Relaxed structures from a DFT study of the reaction O-H* + SiH2(NHtBu)2 → O-SiH(NHtBu)2* + H2 (first ligand exchange) on α-cristobalite SiO2(101) with 4.9 single silanols per nm²

They can include metastable forms, forms that only their symmetry keeps from distorting, and reference structures, such as a clean host or a free molecule. Many lattices were held, and may come from another functional. Learned potentials proposed many of the starting structures, and made any amorphous part.

A slab (8 C, 38 H, 2 N, 64 O and 33 Si atoms), relaxed in r2SCAN+rVV10 with the first 40 atoms held:
145
Lattice="12.8567 0 0 -2.0524 12.6918 0 0 0 27.5" pbc="T T F"
H 7.08 2.814 6
H 3.353 5.987 6
H -0.375 9.16 6
H 8.755 12.333 6
H 1.73 0.184 6.474
H 10.859 3.357 6.474
H 7.132 6.53 6.474
H 3.405 9.703 6.474
O 5.86 1.102 7.332
O 2.133 4.275 7.332
O 11.262 7.448 7.332
O 7.535 10.621 7.332
Si 6.589 2.542 7.355
Si 2.862 5.715 7.355
Si -0.866 8.888 7.355
Si 8.264 12.061 7.355
Si 2.254 0.295 7.843
O 9.267 0.518 7.773
Si 11.383 3.467 7.843
O 5.539 3.691 7.773
Si 7.656 6.64 7.843
O 1.812 6.864 7.773
Si 3.929 9.813 7.843
O 10.941 10.037 7.773
O 0 2.816 7.898
O 9.129 5.989 7.898
O 5.402 9.162 7.898
O 1.675 12.335 7.898
Si 5.232 0.017 8.345
O 2.383 1.84 8.29
Si 1.505 3.19 8.345
O 11.512 5.013 8.29
Si 10.634 6.363 8.345
O 7.785 8.186 8.29
Si 6.907 9.536 8.345
O 4.058 11.358 8.29
O 7.806 2.577 8.414
O 4.078 5.75 8.414
O 0.351 8.923 8.414
O 9.481 12.096 8.414
Si 10.776 11.239 8.849
Si 9.11 1.72 8.854
O 10.408 2.679 8.864
Si 5.379 4.893 8.855
O 6.681 5.849 8.864
Si 1.65 8.063 8.851
O 2.951 9.021 8.868
O -0.771 12.186 8.868
O 5.236 0.631 9.841
O 1.534 3.842 9.815
O 10.667 7.005 9.823
O 6.926 10.178 9.825
O 1.448 7.468 10.34
O 10.525 10.676 10.341
O 8.952 1.149 10.358
O 5.196 4.326 10.358
O 0.146 2.109 11.211
O 9.203 5.324 11.214
O 5.472 8.508 11.23
Si 4.604 0.415 11.312
Si 0.878 3.557 11.255
Si 9.994 6.737 11.259
Si 6.267 9.921 11.271
O 1.744 11.697 11.319
O -0.186 4.729 11.589
O 8.97 7.936 11.601
O 5.253 11.122 11.637
O 3.606 1.634 11.659
Si 9.436 1.366 11.892
Si 5.67 4.538 11.894
Si 1.926 7.65 11.875
Si 11.051 10.835 11.861
O -0.339 10.175 11.985
O 7.141 3.919 12.144
O 3.409 7.059 12.103
O 10.912 0.771 12.158
O 9.532 2.932 12.275
O 5.802 6.105 12.273
O 2.03 9.214 12.273
Si 1.181 10.585 12.347
O -1.652 12.384 12.301
O 5.793 0.424 12.41
Si 12.474 1.107 12.381
O 2.034 3.62 12.374
Si 8.688 4.303 12.371
O 11.151 6.739 12.391
Si 4.944 7.469 12.364
O 7.434 9.924 12.392
Si -0.393 5.856 12.736
O 8.382 0.582 12.832
Si 3.346 2.764 12.803
O 0.887 6.845 12.82
Si 8.747 9.053 12.752
O 10.026 10.044 12.836
Si 5.068 12.265 12.774
O 4.617 3.775 12.851
O -0.113 1.832 13.817
O 8.919 5.014 13.824
O 5.119 8.177 13.826
O 1.327 11.226 13.833
H 0.806 1.82 14.142
O 2.956 2.126 14.223
H 9.83 4.972 14.155
O -0.741 5.134 14.156
H 6.019 8.176 14.183
O 8.417 8.329 14.173
O 4.875 11.596 14.243
H -0.381 4.249 14.294
H 8.714 7.416 14.276
H 4.818 10.634 14.28
H 1.428 10.617 14.576
H 3.565 1.551 14.802
H 5.625 2.884 14.854
H 6.9 1.666 15.069
H 10.442 11.281 15.136
H 5.122 0.114 15.232
H -0.361 12.385 15.208
C 6.237 2.363 15.592
H 12.1 0.238 15.666
N 4.52 0.643 15.865
C 10.258 11.915 16.01
H 6.867 3.103 16.094
N -0.226 12.424 16.212
H 1.95 10.86 16.439
H 9.371 11.526 16.518
C 5.373 1.625 16.613
H 3.819 3.136 16.617
H -0.951 9.804 16.578
Si 1.4 12.231 16.712
C -1.399 11.898 16.952
H 6.907 0.171 17.086
C 4.457 2.61 17.332
C -1.158 10.461 17.429
C 6.288 0.906 17.608
H 0.182 1.133 17.812
H 5.053 3.347 17.876
H 10.821 10.071 17.953
H 6.951 1.621 18.104
H 3.813 2.101 18.057
H -0.309 10.408 18.119
C 0.376 0.113 18.152
H 1.447 12.42 18.178
H 5.712 0.392 18.382
H 10.311 12.448 18.711
H 1.23 0.136 18.834

A slab (8 C, 38 H, 2 N, 64 O and 33 Si atoms), relaxed in r2SCAN+rVV10 with the first 40 atoms held:
145
Lattice="12.8567 0 0 -2.0524 12.6918 0 0 0 27.5" pbc="T T F"
H 7.08 2.814 6
H 3.353 5.987 6
H -0.375 9.16 6
H 8.755 12.333 6
H 1.73 0.184 6.474
H 10.859 3.357 6.474
H 7.132 6.53 6.474
H 3.405 9.703 6.474
O 5.86 1.102 7.332
O 2.133 4.275 7.332
O 11.262 7.448 7.332
O 7.535 10.621 7.332
Si 6.589 2.542 7.355
Si 2.862 5.715 7.355
Si -0.866 8.888 7.355
Si 8.264 12.061 7.355
Si 2.254 0.295 7.843
O 9.267 0.518 7.773
Si 11.383 3.467 7.843
O 5.539 3.691 7.773
Si 7.656 6.64 7.843
O 1.812 6.864 7.773
Si 3.929 9.813 7.843
O 10.941 10.037 7.773
O 0 2.816 7.898
O 9.129 5.989 7.898
O 5.402 9.162 7.898
O 1.675 12.335 7.898
Si 5.232 0.017 8.345
O 2.383 1.84 8.29
Si 1.505 3.19 8.345
O 11.512 5.013 8.29
Si 10.634 6.363 8.345
O 7.785 8.186 8.29
Si 6.907 9.536 8.345
O 4.058 11.358 8.29
O 7.806 2.577 8.414
O 4.078 5.75 8.414
O 0.351 8.923 8.414
O 9.481 12.096 8.414
Si 10.777 11.238 8.847
Si 9.11 1.721 8.853
O 10.408 2.68 8.864
Si 5.377 4.892 8.857
O 6.681 5.847 8.865
Si 1.649 8.064 8.853
O 2.952 9.02 8.866
O -0.773 12.189 8.868
O 5.231 0.63 9.843
O 1.522 3.852 9.81
O 10.667 7.01 9.821
O 6.929 10.174 9.827
O 1.448 7.476 10.344
O 10.538 10.659 10.335
O 8.958 1.151 10.359
O 5.191 4.322 10.36
O 0.132 2.138 11.226
O 9.194 5.34 11.21
O 5.461 8.513 11.23
Si 4.593 0.41 11.312
Si 0.868 3.584 11.252
Si 9.986 6.752 11.254
Si 6.261 9.923 11.269
O 1.739 11.692 11.323
O -0.191 4.759 11.592
O 8.961 7.953 11.587
O 5.254 11.136 11.618
O 3.598 1.631 11.667
Si 9.435 1.38 11.893
Si 5.665 4.534 11.897
Si 1.921 7.675 11.881
Si 11.05 10.841 11.857
O -0.346 10.181 12.025
O 7.14 3.924 12.141
O 3.398 7.068 12.114
O 10.907 0.783 12.178
O 9.533 2.948 12.267
O 5.79 6.104 12.267
O 2.036 9.237 12.267
O -1.657 12.398 12.259
O 5.78 0.417 12.418
Si 12.472 1.116 12.384
O 2.039 3.655 12.356
Si 8.684 4.315 12.366
O 11.136 6.761 12.393
Si 4.936 7.471 12.363
O 7.417 9.925 12.4
Si 1.175 10.599 12.381
Si -0.402 5.887 12.738
Si 8.74 9.063 12.747
O 8.371 0.604 12.828
Si 3.332 2.779 12.792
O 0.874 6.877 12.826
O 10.008 10.065 12.825
Si 5.073 12.27 12.761
O 4.624 3.762 12.863
O -0.089 1.805 13.833
O 8.915 5.028 13.819
O 5.122 8.17 13.827
O 1.318 11.196 13.855
H 0.854 1.837 14.08
O 2.906 2.146 14.212
H 9.823 4.981 14.154
O -0.75 5.167 14.16
H 8.709 7.405 14.249
H 6.027 8.189 14.17
O 8.428 8.326 14.166
O 4.899 11.598 14.231
H -0.374 4.291 14.311
H 4.792 10.64 14.282
H 3.482 1.437 14.678
H 5.095 0.102 14.862
H -1.161 9.686 14.861
H 10.122 11.683 14.899
Si 1.245 11.566 15.446
N 4.318 0.288 15.498
H 6.601 1.67 15.605
H 5.233 2.8 15.637
H 1.514 0.266 16.038
C -1.198 9.688 15.955
C 10.144 11.672 15.99
N -0.295 11.976 16.01
C 5.793 2.07 16.227
H 4.405 9.044 16.207
H 1.769 10.39 16.167
H 12.049 0.005 16.345
H 10.816 9.063 16.259
H -0.284 9.228 16.34
H 9.308 11.064 16.346
C -1.386 11.107 16.494
C 4.882 0.944 16.716
H 4.513 9.617 16.671
H 4.444 12.206 16.931
H 3.143 2.216 16.967
H 6.249 2.589 17.075
C 3.644 12.637 17.539
C 3.746 1.518 17.555
H 3.095 0.727 17.936
H 3.013 11.823 17.908
C -1.38 11.085 18.026
H 6.149 0.44 18.404
H 4.158 2.06 18.41
H 10.667 10.459 18.414
H -0.429 10.692 18.397
H -1.51 12.096 18.423

A slab (8 C, 38 H, 2 N, 64 O and 33 Si atoms), relaxed in r2SCAN+rVV10 with the first 40 atoms held:
145
Lattice="12.8567 0 0 -2.0524 12.6918 0 0 0 27.5" pbc="T T F"
H 7.08 2.814 6
H 3.353 5.987 6
H -0.375 9.16 6
H 8.755 12.333 6
H 1.73 0.184 6.474
H 10.859 3.357 6.474
H 7.132 6.53 6.474
H 3.405 9.703 6.474
O 5.86 1.102 7.332
O 2.133 4.275 7.332
O 11.262 7.448 7.332
O 7.535 10.621 7.332
Si 6.589 2.542 7.355
Si 2.862 5.715 7.355
Si -0.866 8.888 7.355
Si 8.264 12.061 7.355
Si 2.254 0.295 7.843
O 9.267 0.518 7.773
Si 11.383 3.467 7.843
O 5.539 3.691 7.773
Si 7.656 6.64 7.843
O 1.812 6.864 7.773
Si 3.929 9.813 7.843
O 10.941 10.037 7.773
O 0 2.816 7.898
O 9.129 5.989 7.898
O 5.402 9.162 7.898
O 1.675 12.335 7.898
Si 5.232 0.017 8.345
O 2.383 1.84 8.29
Si 1.505 3.19 8.345
O 11.512 5.013 8.29
Si 10.634 6.363 8.345
O 7.785 8.186 8.29
Si 6.907 9.536 8.345
O 4.058 11.358 8.29
O 7.806 2.577 8.414
O 4.078 5.75 8.414
O 0.351 8.923 8.414
O 9.481 12.096 8.414
Si 10.779 11.239 8.847
Si 9.109 1.72 8.854
O 10.408 2.679 8.865
Si 5.378 4.893 8.855
O 6.682 5.847 8.865
Si 1.65 8.064 8.853
O 2.954 9.018 8.866
O -0.774 12.192 8.867
O 5.233 0.646 9.835
O 1.527 3.844 9.816
O 10.663 7.004 9.824
O 6.927 10.172 9.828
O 1.441 7.478 10.344
O 10.553 10.655 10.335
O 8.951 1.15 10.359
O 5.192 4.327 10.359
O 0.103 2.14 11.217
O 9.195 5.329 11.22
O 5.468 8.5 11.233
Si 4.589 0.397 11.298
Si 0.86 3.576 11.252
Si 9.982 6.745 11.256
Si 6.257 9.916 11.269
O 1.749 11.673 11.268
O -0.181 4.764 11.594
O 8.955 7.944 11.59
O 5.239 11.119 11.614
O 3.585 1.611 11.664
Si 9.417 1.366 11.898
Si 5.656 4.538 11.897
Si 1.917 7.687 11.879
Si 11.055 10.84 11.859
O 3.39 7.066 12.106
O -0.338 10.202 12.063
O 10.892 0.774 12.183
O 7.129 3.927 12.154
O 9.512 2.932 12.282
O 5.776 6.102 12.286
O 2.04 9.247 12.258
O -1.667 12.402 12.26
O 5.776 0.409 12.401
Si 12.453 1.116 12.375
O 2.015 3.607 12.377
Si 8.676 4.308 12.375
O 11.134 6.759 12.394
Si 4.924 7.472 12.37
O 7.417 9.923 12.398
Si 1.195 10.623 12.383
Si -0.399 5.892 12.738
Si 8.739 9.06 12.745
O 8.364 0.574 12.829
Si 3.332 2.754 12.792
O 4.607 3.757 12.848
O 0.87 6.889 12.827
O 10.009 10.061 12.821
Si 5.053 12.251 12.762
O -0.103 1.805 13.827
O 8.91 5.02 13.829
O 5.087 8.179 13.831
O 1.439 11.262 13.832
H 0.843 1.891 14.046
O 2.935 2.129 14.226
H 9.825 4.991 14.151
O -0.749 5.17 14.159
H 8.692 7.401 14.242
H 5.988 8.235 14.176
O 8.438 8.33 14.17
H 4.614 10.648 14.249
O 4.897 11.57 14.229
H -0.373 4.294 14.309
H 0.744 11.526 14.503
H 5.927 2.578 14.58
H 3.576 1.586 14.798
H 10.516 11.64 14.763
H -0.737 9.687 14.859
H 7.106 1.325 15.028
H 5.037 0.113 15.155
C 6.479 2.133 15.41
H 1.608 0.281 15.671
H 7.142 2.899 15.823
N 4.55 0.683 15.851
C 10.46 11.585 15.852
C -0.714 9.737 15.95
N -0.01 12.097 15.953
H 9.673 10.872 16.112
H 10.172 12.571 16.233
H 4.217 3.331 16.332
H -1.44 9.015 16.334
H 0.281 9.433 16.287
C -1.063 11.142 16.441
C 5.537 1.619 16.496
Si 1.47 12.365 16.841
H 6.871 0.03 17.123
C 4.775 2.794 17.103
H 2.047 11.028 17.12
C 6.358 0.89 17.562
H 5.479 3.491 17.564
H 4.075 2.468 17.874
H 7.114 1.557 17.986
C -1.155 11.152 17.97
H 3.307 0.376 18.128
H 10.902 10.486 18.304
H -1.37 12.158 18.341
H 5.727 0.541 18.386
H -0.225 10.805 18.432

A slab (8 C, 38 H, 2 N, 64 O and 33 Si atoms), relaxed in r2SCAN+rVV10 with the first 40 atoms held:
145
Lattice="12.8567 0 0 -2.0524 12.6918 0 0 0 27.5" pbc="T T F"
H 7.08 2.814 6
H 3.353 5.987 6
H -0.375 9.16 6
H 8.755 12.333 6
H 1.73 0.184 6.474
H 10.859 3.357 6.474
H 7.132 6.53 6.474
H 3.405 9.703 6.474
O 5.86 1.102 7.332
O 2.133 4.275 7.332
O 11.262 7.448 7.332
O 7.535 10.621 7.332
Si 6.589 2.542 7.355
Si 2.862 5.715 7.355
Si -0.866 8.888 7.355
Si 8.264 12.061 7.355
Si 2.254 0.295 7.843
O 9.267 0.518 7.773
Si 11.383 3.467 7.843
O 5.539 3.691 7.773
Si 7.656 6.64 7.843
O 1.812 6.864 7.773
Si 3.929 9.813 7.843
O 10.941 10.037 7.773
O 0 2.816 7.898
O 9.129 5.989 7.898
O 5.402 9.162 7.898
O 1.675 12.335 7.898
Si 5.232 0.017 8.345
O 2.383 1.84 8.29
Si 1.505 3.19 8.345
O 11.512 5.013 8.29
Si 10.634 6.363 8.345
O 7.785 8.186 8.29
Si 6.907 9.536 8.345
O 4.058 11.358 8.29
O 7.806 2.577 8.414
O 4.078 5.75 8.414
O 0.351 8.923 8.414
O 9.481 12.096 8.414
Si 1.651 8.063 8.85
Si 9.107 1.719 8.856
O 10.407 2.676 8.864
Si 5.379 4.894 8.852
O 6.681 5.85 8.864
O 2.952 9.022 8.866
Si 10.781 11.238 8.852
O -0.774 12.194 8.865
O 5.227 0.658 9.827
O 1.511 3.838 9.818
O 10.654 7.01 9.822
O 6.921 10.186 9.822
O 1.462 7.455 10.335
O 10.59 10.656 10.348
O 8.928 1.148 10.361
O 5.198 4.328 10.353
O 9.188 5.356 11.24
O 5.426 8.55 11.226
Si 4.548 0.469 11.278
O 0.049 2.196 11.264
Si 0.839 3.612 11.262
Si 9.971 6.775 11.258
Si 6.233 9.955 11.256
O 1.691 11.752 11.287
O 3.565 1.705 11.599
O -0.181 4.83 11.575
O 8.947 7.983 11.579
O 5.224 11.171 11.589
Si 9.391 1.369 11.901
Si 5.659 4.568 11.888
Si 1.925 7.702 11.867
Si 11.048 10.879 11.886
O 10.86 0.771 12.181
O 7.125 3.953 12.165
O 5.79 6.14 12.24
O 3.393 7.099 12.152
O 2.048 9.282 12.164
O -0.344 10.259 12.16
O -1.682 12.447 12.245
O 9.492 2.937 12.273
O 5.731 0.476 12.388
Si 12.416 1.142 12.403
O 1.998 3.66 12.381
Si 8.675 4.323 12.387
O 11.123 6.805 12.395
Si 4.936 7.503 12.37
O 7.387 9.959 12.393
Si 1.207 10.644 12.37
Si -0.406 5.941 12.734
Si 8.714 9.098 12.734
Si 4.991 12.294 12.734
O 8.327 0.58 12.839
Si 3.321 2.808 12.778
O 4.596 3.815 12.84
O 0.861 6.946 12.826
O 9.978 10.103 12.823
O 8.924 5.015 13.846
O 5.172 8.194 13.831
O -0.181 1.798 13.87
O 1.461 11.209 13.876
O -0.757 5.212 14.149
O 8.374 8.363 14.15
H 2.392 11.273 14.138
H 0.714 1.705 14.235
O 2.984 2.13 14.188
H 9.842 4.985 14.159
H 6.082 8.156 14.16
O 4.626 11.565 14.154
H -0.323 4.373 14.34
H 8.734 7.477 14.285
H 4.986 10.68 14.297
H 6.283 2.432 14.378
H 3.674 1.829 14.873
H -1.25 10.918 14.918
H 7.25 1.343 15.396
C 6.727 2.305 15.369
H 0.535 12.37 15.418
H 7.469 3.095 15.51
H 4.551 3.958 15.466
H 10.596 12.212 15.594
H 5.13 0.505 15.763
C -1.722 11.29 15.832
N 4.637 1.316 16.137
H 10.415 10.536 16.163
H 0.55 9.849 16.293
C 4.989 3.743 16.443
N 0.271 12.559 16.38
C 5.658 2.37 16.456
H 5.734 4.514 16.658
C -0.66 11.543 16.9
H 4.203 3.812 17.198
C 0.075 10.231 17.202
Si 3.415 0.804 17.296
H -0.616 9.467 17.573
C 6.299 2.113 17.821
H 6.75 1.118 17.859
H 2.828 2.037 17.877
H 0.215 0.329 17.961
H 7.08 2.851 18.023
H 0.85 10.386 17.957
C -1.313 12.084 18.169
H 3.993 0.039 18.44
H 5.559 2.183 18.625
H 10.826 11.362 18.567
H -0.568 12.269 18.951

A slab (8 C, 38 H, 2 N, 64 O and 33 Si atoms), relaxed in r2SCAN+rVV10 with the first 40 atoms held:
145
Lattice="12.8567 0 0 -2.0524 12.6918 0 0 0 27.5" pbc="T T F"
H 7.08 2.814 6
H 3.353 5.987 6
H -0.375 9.16 6
H 8.755 12.333 6
H 1.73 0.184 6.474
H 10.859 3.357 6.474
H 7.132 6.53 6.474
H 3.405 9.703 6.474
O 5.86 1.102 7.332
O 2.133 4.275 7.332
O 11.262 7.448 7.332
O 7.535 10.621 7.332
Si 6.589 2.542 7.355
Si 2.862 5.715 7.355
Si -0.866 8.888 7.355
Si 8.264 12.061 7.355
Si 2.254 0.295 7.843
O 9.267 0.518 7.773
Si 11.383 3.467 7.843
O 5.539 3.691 7.773
Si 7.656 6.64 7.843
O 1.812 6.864 7.773
Si 3.929 9.813 7.843
O 10.941 10.037 7.773
O 0 2.816 7.898
O 9.129 5.989 7.898
O 5.402 9.162 7.898
O 1.675 12.335 7.898
Si 5.232 0.017 8.345
O 2.383 1.84 8.29
Si 1.505 3.19 8.345
O 11.512 5.013 8.29
Si 10.634 6.363 8.345
O 7.785 8.186 8.29
Si 6.907 9.536 8.345
O 4.058 11.358 8.29
O 7.806 2.577 8.414
O 4.078 5.75 8.414
O 0.351 8.923 8.414
O 9.481 12.096 8.414
Si 9.103 1.72 8.849
O 10.409 2.671 8.867
Si 5.381 4.894 8.852
O 6.682 5.85 8.864
Si 1.65 8.064 8.855
O 2.953 9.02 8.866
Si 10.778 11.239 8.853
O -0.772 12.19 8.867
O 5.236 0.639 9.838
O 1.54 3.805 9.834
O 10.673 7.004 9.824
O 6.943 10.178 9.822
O 8.87 1.148 10.34
O 5.207 4.33 10.355
O 1.453 7.486 10.352
O 10.555 10.676 10.35
O 9.272 5.274 11.213
O 5.465 8.494 11.19
Si 4.594 0.407 11.301
O 0.117 2.119 11.273
Si 0.891 3.542 11.284
Si 10.014 6.714 11.262
Si 6.261 9.904 11.252
O 1.749 11.682 11.294
O -0.142 4.746 11.6
O 8.954 7.883 11.604
O 5.242 11.104 11.597
O 3.597 1.622 11.663
Si 9.391 1.314 11.862
Si 5.698 4.545 11.884
Si 1.93 7.68 11.889
Si 11.033 10.838 11.888
O 10.862 0.676 12.016
O 7.171 3.932 12.124
O 3.41 7.08 12.117
O -0.349 10.209 12.071
O 9.527 2.869 12.29
O 5.811 6.112 12.269
O 2.032 9.245 12.282
O -1.709 12.383 12.348
O 5.769 0.391 12.414
Si 12.385 1.093 12.387
O 2.047 3.582 12.413
Si 8.725 4.267 12.368
O 11.169 6.743 12.396
Si 4.952 7.476 12.35
O 7.412 9.887 12.389
Si 1.18 10.615 12.374
Si -0.37 5.866 12.748
Si 8.728 9.016 12.742
O 8.361 0.526 12.83
Si 3.395 2.767 12.804
O 4.656 3.774 12.838
O 0.896 6.871 12.84
O 9.999 10.009 12.819
Si 5.039 12.216 12.759
O 12.553 1.835 13.813
O 8.962 4.979 13.82
O 5.159 8.209 13.797
O 1.249 11.245 13.874
H 9.877 4.957 14.14
H -0.4 4.198 14.223
O -0.71 5.114 14.157
H 6.056 8.156 14.16
O 8.399 8.291 14.167
H 4.909 10.525 14.209
O 4.779 11.483 14.188
H 2.094 11.583 14.194
H 8.603 12.097 14.24
O 3.276 2.14 14.289
H 8.685 7.372 14.258
H 2.439 1.738 14.542
H 12.338 1.331 14.675
H -0.114 8.965 14.702
H 9.944 1.74 14.924
H 11 8.767 14.954
H -0.537 11.214 15.131
H 7.436 11.319 15.309
C 8.446 11.736 15.259
C -0.883 8.75 15.45
H 9.171 10.942 15.451
H -0.699 7.744 15.838
H 8.662 0.967 15.864
C 9.694 1.322 15.904
N -1.081 11.116 15.984
N 12.036 0.716 16.197
C 10.639 0.179 16.268
H 1.653 0.937 16.464
H 1.312 9.984 16.539
H 12.034 1.642 16.63
H 9.749 2.127 16.646
C -0.844 9.778 16.58
Si -1.421 12.586 16.769
H 9.935 9.446 17.107
C 0.528 9.736 17.261
C 10.917 9.447 17.589
H 0.738 8.742 17.666
H 7.223 12.028 17.725
C 8.261 12.367 17.674
H 11.09 8.453 18.008
H 8.902 11.527 17.953
H 0.574 10.459 18.081
H -1.464 12.372 18.237
H 10.449 0.469 18.416
H 10.903 10.157 18.42

A slab (8 C, 38 H, 2 N, 64 O and 33 Si atoms), relaxed in r2SCAN+rVV10 with the first 40 atoms held:
145
Lattice="12.8567 0 0 -2.0524 12.6918 0 0 0 27.5" pbc="T T F"
H 7.08 2.814 6
H 3.353 5.987 6
H -0.375 9.16 6
H 8.755 12.333 6
H 1.73 0.184 6.474
H 10.859 3.357 6.474
H 7.132 6.53 6.474
H 3.405 9.703 6.474
O 5.86 1.102 7.332
O 2.133 4.275 7.332
O 11.262 7.448 7.332
O 7.535 10.621 7.332
Si 6.589 2.542 7.355
Si 2.862 5.715 7.355
Si -0.866 8.888 7.355
Si 8.264 12.061 7.355
Si 2.254 0.294 7.843
O 9.266 0.518 7.774
Si 11.383 3.467 7.843
O 5.539 3.691 7.774
Si 7.656 6.64 7.843
O 1.812 6.864 7.774
Si 3.929 9.813 7.843
O 10.942 10.037 7.774
O 0 2.816 7.898
O 9.129 5.989 7.898
O 5.402 9.162 7.898
O 1.675 12.335 7.898
Si 5.232 0.017 8.345
O 2.383 1.84 8.29
Si 1.505 3.19 8.345
O 11.512 5.013 8.29
Si 10.634 6.363 8.345
O 7.785 8.186 8.29
Si 6.907 9.536 8.345
O 4.058 11.358 8.29
O 7.806 2.577 8.414
O 4.078 5.75 8.414
O 0.351 8.923 8.414
O 9.48 12.096 8.414
Si 10.778 11.241 8.848
Si 9.106 1.719 8.854
O 10.409 2.675 8.865
Si 5.376 4.893 8.857
O 6.682 5.845 8.867
Si 1.647 8.067 8.85
O 2.958 9.013 8.871
O -0.771 12.189 8.868
O 5.296 0.654 9.824
O 1.56 3.833 9.82
O 10.653 6.991 9.834
O 6.935 10.127 9.847
O 10.546 10.681 10.344
O 8.927 1.139 10.351
O 5.159 4.336 10.358
O 1.4 7.519 10.353
O 0.115 2.121 11.189
O 1.864 11.581 11.171
Si 4.654 0.334 11.263
Si 0.901 3.535 11.255
O 9.239 5.319 11.28
Si 10.022 6.735 11.297
O 5.574 8.433 11.348
Si 6.327 9.867 11.318
O 3.572 1.485 11.605
O -0.124 4.731 11.606
O 9.02 7.941 11.675
O 5.292 11.061 11.652
Si 9.417 1.337 11.884
Si 5.653 4.472 11.896
Si 1.933 7.661 11.871
Si -1.755 10.869 11.851
O 3.402 7.02 11.996
O -0.281 10.229 11.96
O 10.899 0.73 12.107
O 7.141 3.876 12.059
Si 12.444 1.106 12.346
O 9.528 2.899 12.278
Si 1.244 10.608 12.309
O -1.616 12.426 12.267
O 5.801 0.359 12.399
O 2.063 3.521 12.381
Si 8.669 4.265 12.38
O 5.725 6.011 12.389
O 11.211 6.729 12.398
Si 4.915 7.413 12.425
O 2.046 9.203 12.364
O 7.504 9.916 12.426
Si 3.363 2.621 12.74
O 8.383 0.539 12.831
O 4.648 3.596 12.817
Si -0.345 5.844 12.759
Si 8.842 9.087 12.815
Si 5.079 12.204 12.785
O 0.938 6.836 12.856
O 10.108 10.09 12.852
O 1.35 11.416 13.725
O -0.193 1.836 13.794
O 8.766 4.917 13.865
O 4.988 8.131 13.876
H 0.711 1.785 14.142
H 3.272 0.957 14.21
O 3.01 1.888 14.155
H -0.477 4.147 14.201
O -0.63 5.102 14.18
H 9.648 5.079 14.221
O 4.83 11.518 14.232
O 8.749 8.457 14.303
H 5.068 10.586 14.315
H 2.96 5.132 14.433
H 1.97 11.05 14.376
H 8.072 7.791 14.458
H 4.306 7.866 14.558
H 0.26 8.949 14.705
H 4.618 5.496 14.946
H 2.244 7.304 14.867
H 11.426 8.581 15.033
C 3.632 5.179 15.297
H 2.67 9.909 15.324
C -0.419 8.501 15.44
H -0.173 7.441 15.547
H 3.726 4.17 15.707
N 2.88 7.457 15.65
H -0.088 11.181 15.878
H 1.036 5.459 16.084
H 11.087 10.764 16.245
C 3.082 6.145 16.339
Si 2.522 8.958 16.461
C -0.738 10.687 16.605
C -0.334 9.22 16.782
C 1.76 5.607 16.89
H 5.015 6.777 17.101
N 1.047 9.13 17.299
H 1.919 4.643 17.383
H 10.549 8.605 17.437
C 4.091 6.32 17.468
H 3.578 9.244 17.453
H 1.329 6.303 17.615
H -0.665 11.224 17.556
C -1.272 8.545 17.782
H 4.336 5.344 17.892
H -1.006 7.492 17.907
H 3.694 6.944 18.274
H 1.118 9.457 18.254
H -1.211 9.035 18.76
